Relaxed point defects in SiTe (R3m)

Each is one defect in a periodic cell, named by the atoms that it adds and removes. Nearby atoms may have rearranged, and its site needn't be the most stable one. Unless it was free, the lattice is the bulk crystal's, which may come from another functional.

One interstitial Si atom (Si26Te25, charge +4), loosely relaxed in r2SCAN:
51
Lattice="0 0 -10.5196 10.2044 5.8915 -3.5065 0 -11.7831 -3.5065" pbc="T T T"
Te 8.077 -4.737 -14.103
Te 10.181 -1.253 -14.078
Te 2.013 -8.276 -13.968
Si 0.031 -9.467 -12.554
Si 2.072 -5.808 -12.604
Si 6.112 -5.808 -12.585
Si 8.211 -2.372 -12.579
Si 4.076 -2.289 -12.625
Si 8.17 4.716 -12.584
Si 6.203 1.204 -12.521
Te 1.774 -10.751 -10.767
Te 3.898 -6.676 -10.614
Te 6.108 -3.567 -10.568
Te 10.191 -3.58 -10.594
Te 1.931 -3.471 -10.564
Te 10.141 3.469 -10.592
Te 8.171 -0.071 -10.549
Te 4.047 -0.014 -10.464
Te 6.086 3.513 -10.434
Si 2.103 -8.031 -9.099
Si 0.03 -4.665 -9.108
Si 8.218 -4.709 -9.106
Si 4.087 -4.505 -9.077
Si 6.21 -1.202 -9.105
Si 4.071 2.348 -9.076
Si 8.228 2.307 -9.074
Si 10.137 5.853 -9.121
Si 6.193 -8.199 -9.019
Si 2.023 -1.131 -9.043
Te 6.07 -5.941 -7.069
Te 8.163 -2.484 -7.06
Te 4.007 -2.343 -7.068
Te 6.379 0.804 -7.12
Te 10.178 1.175 -7.057
Te 2.039 -5.948 -7.034
Te 8.102 4.676 -7.046
Si 4.136 2.365 -6.463
Si 0.059 -7.11 -5.613
Si 2.052 -3.488 -5.567
Si 6.184 -3.531 -5.598
Si 4.311 -0.07 -5.591
Si 8.35 -0.101 -5.564
Si 4.14 -7.013 -5.509
Te 1.999 -1.165 -3.581
Te 8.093 2.338 -3.564
Te 10.126 5.842 -3.558
Te 4.027 -4.671 -3.537
Te 6.071 -1.15 -3.524
Te 4.123 2.38 -3.301
Si 0.032 -2.313 -2.095
Si 2.034 1.173 -2.01

One interstitial Te atom (Si25Te26, charge -3, atomic moments summing to 0.4 μB), relaxed in r2SCAN:
51
Lattice="0 0 -10.5196 10.2044 5.8915 -3.5065 0 -11.7831 -3.5065" pbc="T T T"
Si 10.165 -3.545 -16.04
Te 10.055 -1.124 -14.377
Te 8.118 -4.74 -14.242
Si 10.187 -5.899 -12.642
Si 10.164 1.225 -12.573
Si 4.091 -9.419 -12.467
Si 6.173 -5.881 -12.458
Si 2.033 -5.74 -12.491
Si 4.074 -2.299 -12.509
Si 8.292 -2.362 -12.4
Si 6.432 1.027 -12.434
Si 8.186 4.716 -12.283
Te 1.857 -10.687 -10.957
Te 4.067 -7.011 -10.895
Te 1.926 -3.553 -10.775
Te 6.179 -3.55 -10.741
Te 10.195 3.523 -10.741
Te 4.013 -0.065 -10.588
Te 8.29 -0.097 -10.634
Te 6.249 3.574 -10.556
Si 1.788 -7.994 -9.101
Si 4.24 -4.713 -9.016
Si 8.217 -4.635 -8.998
Si 6.223 -1.286 -8.997
Si 2.016 -1.194 -9.019
Si 8.199 2.375 -8.947
Te 4.092 -2.504 -7.41
Te 6.196 1.143 -7.415
Te 2.013 -5.941 -7.279
Te 6.079 -5.899 -7.287
Te 8.087 -2.443 -7.278
Te 8.186 4.722 -7.339
Te 0.004 -9.409 -7.248
Te 4.305 -9.216 -5.945
Si 6.129 3.501 -5.834
Si 0.066 -7.101 -5.557
Si 6.154 -3.575 -5.592
Si 4.101 -6.612 -5.518
Si 4.143 -0.478 -5.498
Si 8.209 0.114 -5.457
Si 2.067 -3.443 -5.335
Si 2.027 -10.593 -5.096
Te 3.804 2.109 -5.059
Te 8.099 2.306 -3.758
Te 0.037 -4.659 -3.722
Te 2.032 -1.211 -3.711
Te 6.078 -1.171 -3.713
Te 10.117 5.842 -3.67
Te 1.921 -8.281 -3.555
Te 4.051 -4.557 -3.582
Si 0.045 -2.387 -1.963
